Relaxed surfaces of Ce3OsSi (Fmmm)

Miller indices refer to the conventional cell with roughly a = 6.4 Å, b = 9.0 Å, c = 15.9 Å. A slab's termination, or an adsorbate's site, needn't be the most stable one. Unless it was free, the lattice is the bulk crystal's, which may come from another functional.

A (011) slab (18 Ce, 6 Os and 6 Si atoms, net moment 5 μB), relaxed in r2SCAN:
30
Lattice="6.414 0 0 0 9.1413 0 0 0 26.613" pbc="T T F"
Ce 0 1.758 7.91
Ce 0 7.007 7.98
Ce 3.207 6.645 8.496
Si 1.184 4.466 9.427
Si 5.23 4.466 9.427
Os 1.559 9.068 9.47
Os 4.855 9.068 9.47
Ce 3.207 2.342 10.053
Ce 0 7.095 10.936
Ce 0 1.832 11.032
Ce 3.207 8.647 11.69
Ce 3.207 4.742 11.768
Ce 0 4.337 12.437
Si 2.033 2.192 13.307
Si 4.381 2.192 13.307
Os 1.603 6.763 13.307
Os 4.811 6.763 13.307
Ce 0 0.047 14.176
Ce 3.207 8.784 14.845
Ce 3.207 4.879 14.923
Ce 0 2.553 15.581
Ce 0 6.431 15.677
Ce 3.207 2.043 16.56
Os 1.559 4.458 17.143
Os 4.855 4.458 17.143
Si 1.184 9.06 17.186
Si 5.23 9.06 17.186
Ce 3.207 6.882 18.117
Ce 0 6.519 18.633
Ce 0 2.627 18.703

A (001) slab (12 Ce, 4 Os and 4 Si atoms, net moment 8.1 μB), relaxed in r2SCAN with the first 8 atoms held:
20
Lattice="5.507 0 0 -1.7718 5.2142 0 0 0 29.8246" pbc="T T F"
Si 1.175 1.641 12.651
Si 2.56 3.573 12.651
Ce 4.017 1.067 14.065
Ce -0.282 4.147 14.065
Ce 1.868 2.607 15.76
Os 2.754 0 16.636
Os -0.886 2.607 16.636
Ce 0 0 17.513
Ce 0 0 7.711
Os 2.754 0 8.89
Os -0.886 2.607 8.89
Ce 1.868 2.607 9.411
Ce 4.043 1.049 11.183
Ce -0.307 4.165 11.183
Ce 3.369 1.532 19.219
Ce 0.367 3.682 19.219
Si 0.708 0.988 20.617
Si 3.027 4.226 20.617
Ce 3.491 1.444 21.984
Ce 0.244 3.77 21.984

A (111) slab (18 Ce, 6 Os and 6 Si atoms, net moment 16.2 μB), relaxed in r2SCAN:
30
Lattice="5.507 0 0 -1.8676 8.3856 0 0 0 29.2973" pbc="T T F"
Ce 3.94 0.46 7.701
Ce 3.687 3.56 8.394
Si 0.985 1.826 8.61
Ce 0.003 6.944 8.755
Os 2.866 6.28 8.857
Si 2.426 1.282 10.457
Ce 1.773 4.516 10.714
Ce 3.226 8.145 10.803
Os -0.914 5.309 11.058
Ce -0.447 2.475 11.496
Ce 0.247 7.487 12.714
Os 0.903 4.566 13.438
Ce 2.131 1.836 13.588
Si 4.791 0.305 13.746
Ce 3.641 5.422 13.712
Ce -0.002 2.963 15.585
Si -1.152 8.081 15.551
Ce 1.508 6.55 15.71
Os 2.737 3.82 15.859
Ce 3.393 0.899 16.583
Ce 4.086 5.91 17.802
Os 4.553 3.077 18.239
Ce 0.414 0.241 18.494
Ce 1.866 3.87 18.584
Si 1.213 7.104 18.84
Os 0.773 2.105 20.441
Ce 3.636 1.441 20.542
Si 2.654 6.559 20.687
Ce -0.048 4.826 20.903
Ce -0.3 7.925 21.597

A (131) slab (24 Ce, 8 Os and 8 Si atoms, net moment 22.4 μB), relaxed in r2SCAN:
40
Lattice="8.5911 0 0 3.5915 9.9854 0 0 0 24.9173" pbc="T T F"
Ce 8.233 6.393 7.852
Ce 8.285 2.413 7.986
Ce 2.794 1.238 8.147
Os 5.472 1.229 8.233
Si 2.78 6.352 8.162
Ce 10.871 9.211 8.308
Ce 5.08 4.128 8.915
Si 1.885 4.321 8.95
Ce 5 8.23 8.966
Os 7.924 8.724 9.226
Os 6.632 6.202 10.428
Si 0.503 0.975 10.478
Ce 5.697 1.023 10.712
Ce 9.623 7.013 10.678
Ce 3.693 5.983 11.093
Ce 8.347 3.986 11.205
Si 11.79 9.014 11.523
Ce 2.42 2.999 11.601
Ce 6.475 8.926 11.644
Os 5.417 3.642 11.805
Os 4.372 1.025 13.112
Ce 7.368 1.668 13.316
Ce 6.905 5.726 13.273
Si 10.18 5.638 13.394
Ce 1.442 0.68 13.713
Ce 9.687 8.669 13.825
Ce 4.091 3.644 14.205
Ce 3.756 7.639 14.239
Si 9.285 3.692 14.439
Os 6.748 8.45 14.489
Os 5.456 5.928 15.692
Si 7.904 0.345 15.968
Ce 4.709 0.538 16.002
Ce 8.379 6.422 15.951
Ce 2.509 5.441 16.609
Os 4.317 3.438 16.685
Ce 6.994 3.429 16.77
Si 10.6 8.3 16.755
Ce 1.503 2.253 16.931
Ce 5.147 8.259 17.065

A (113) slab (18 Ce, 6 Os and 6 Si atoms, net moment 16.8 μB), relaxed in r2SCAN:
30
Lattice="5.507 0 0 -0.0958 11.1667 0 0 0 26.2887" pbc="T T F"
Ce 1.066 7.31 7.958
Ce 3.562 9.656 8.114
Os 0.768 9.904 8.803
Si 0.989 4.374 8.857
Ce 3.797 5.567 9.033
Ce 5.288 1.518 9.251
Si 2.448 2.949 10.074
Os 2.686 8.129 10.408
Ce 2.201 0.003 11.06
Ce 5.355 8.817 11.069
Ce 5.056 3.604 11.495
Ce 1.767 5.829 11.594
Os 4.502 6.445 12.226
Si 4.86 0.679 12.387
Ce 2.145 2.097 13.005
Ce 3.267 9.069 13.284
Si 0.551 10.488 13.902
Os 0.909 4.722 14.062
Ce 3.644 5.337 14.694
Ce 0.355 7.562 14.794
Ce 0.056 2.35 15.219
Ce 3.21 11.164 15.228
Os 2.726 3.037 15.881
Si 2.963 8.218 16.215
Ce 0.123 9.648 17.038
Ce 1.614 5.6 17.255
Si 4.422 6.793 17.432
Os 4.643 1.262 17.486
Ce 1.849 1.511 18.174
Ce 4.345 3.857 18.331

A (110) slab (24 Ce, 8 Os and 8 Si atoms, net moment 21.2 μB), relaxed in r2SCAN:
40
Lattice="5.507 0 0 0 15.9401 0 0 0 26.0084" pbc="T T F"
Ce 4.107 11.035 7.732
Os 1.366 11.665 8.348
Ce 1.989 14.419 8.632
Si 4.166 8.018 8.732
Ce 2.088 1.685 8.826
Ce 1.596 6.301 9.197
Ce 1.402 9.309 9.204
Si 4.689 0.075 9.308
Ce 5.432 3.087 10.478
Ce 0.006 12.846 10.457
Os 2.639 3.91 10.569
Os 2.969 11.966 10.579
Si 0.64 0.051 11.232
Ce 4.018 9.376 11.434
Ce 4.059 6.521 11.484
Ce 3.3 14.545 11.879
Ce 3.29 1.431 12.011
Si 1.225 7.927 11.969
Os 4.544 3.964 12.993
Ce 1.792 4.872 13.016
Ce 1.944 11.068 12.992
Os 4.698 11.976 13.015
Si 2.51 8.013 14.039
Ce 0.445 14.509 13.998
Ce 0.435 1.396 14.13
Ce 5.183 9.419 14.524
Ce 5.224 6.565 14.575
Si 3.095 15.889 14.777
Os 0.766 3.974 15.43
Os 1.096 12.03 15.44
Ce 3.81 12.853 15.53
Ce 3.73 3.094 15.551
Si 4.553 15.865 16.701
Ce 2.333 6.631 16.804
Ce 2.14 9.639 16.812
Ce 1.647 14.255 17.183
Si 5.076 7.922 17.276
Ce 1.746 1.521 17.377
Os 2.369 4.275 17.66
Ce 5.136 4.905 18.276

A (115) slab (24 Ce, 8 Os and 8 Si atoms, net moment 23.9 μB), relaxed in r2SCAN:
40
Lattice="5.507 0 0 1.676 15.279 0 0 0 25.1619" pbc="T T F"
Ce 1.399 7.103 7.925
Ce 2.9 12.858 7.939
Si 2.769 9.824 8.105
Os 4.784 2.122 8.36
Ce 1.923 2.681 8.449
Ce 5.6 10.925 8.609
Ce 5.471 14.89 8.552
Si 4.188 8.109 8.918
Ce 4.039 4.931 9.019
Os 2.686 15.253 9.366
Si 1.162 5.318 10.51
Ce 1.369 8.45 10.547
Os 4.482 13.074 10.56
Ce 5.096 2.351 10.891
Ce 3.555 10.524 11.122
Ce 1.653 13.539 11.403
Ce 3.957 6.501 11.485
Si 2.468 3.638 11.614
Ce 2.101 0.513 11.905
Os 6.271 10.981 11.904
Ce 5.178 3.936 13.257
Os 2.684 8.746 13.258
Si 4.811 0.811 13.548
Ce 4.998 13.227 13.677
Ce 1.794 6.189 13.759
Ce 5.4 9.203 14.04
Ce 2.183 2.097 14.271
Os 4.473 6.654 14.602
Ce 2.079 11.277 14.615
Si 2.286 14.409 14.652
Os 0.762 4.474 15.796
Ce 4.916 14.796 16.143
Si 4.767 11.619 16.244
Ce 3.484 4.837 16.61
Ce 3.355 8.803 16.552
Ce 5.356 1.768 16.713
Os 2.495 2.326 16.802
Si 6.185 9.903 17.057
Ce 6.054 6.869 17.223
Ce 2.049 12.624 17.237

A (102) slab (30 Ce, 10 Os and 10 Si atoms, net moment 12.2 μB), relaxed in r2SCAN:
50
Lattice="8.9537 0 0 4.4769 10.2304 0 0 0 26.9734" pbc="T T F"
Ce 1.906 3.183 7.912
Ce 7.048 3.183 7.912
Ce 4.477 7.51 8.038
Si 4.477 1.48 8.184
Ce 7.123 9.21 8.648
Ce 10.785 9.21 8.648
Si 8.954 0.789 8.663
Os 6.574 6.041 8.907
Os 11.334 6.041 8.907
Ce 4.477 4.374 9.53
Ce 8.954 5.762 10.178
Si 4.477 9.497 10.536
Ce 2.62 1.12 10.59
Ce 6.333 1.12 10.59
Os 2.23 3.976 11.046
Os 6.723 3.976 11.046
Si 8.954 8.962 11.176
Ce 6.272 7.146 11.384
Ce 11.635 7.146 11.384
Ce 8.954 2.407 11.62
Ce 4.477 3.771 12.95
Si 8.954 7.477 13.078
Ce 6.306 9.366 13.132
Ce 11.602 9.366 13.132
Os 2.251 2.099 13.487
Os 6.702 2.099 13.487
Ce 7.125 5.063 13.841
Ce 10.783 5.063 13.841
Si 4.477 6.952 13.896
Ce 4.477 0.427 14.023
Ce 8.954 1.791 15.354
Ce 7.158 7.283 15.589
Ce 10.749 7.283 15.589
Si 4.477 5.467 15.798
Os 2.23 0.222 15.927
Os 6.723 0.222 15.927
Ce 2.62 3.078 16.383
Ce 6.333 3.078 16.383
Si 8.954 4.932 16.437
Ce 4.477 8.667 16.796
Ce 8.954 10.055 17.443
Os 6.857 8.387 18.066
Os 11.051 8.387 18.066
Si 8.954 3.409 18.31
Ce 2.646 5.219 18.326
Ce 6.308 5.219 18.326
Si 4.477 2.718 18.79
Ce 8.954 6.918 18.935
Ce 1.906 1.015 19.061
Ce 7.048 1.015 19.061
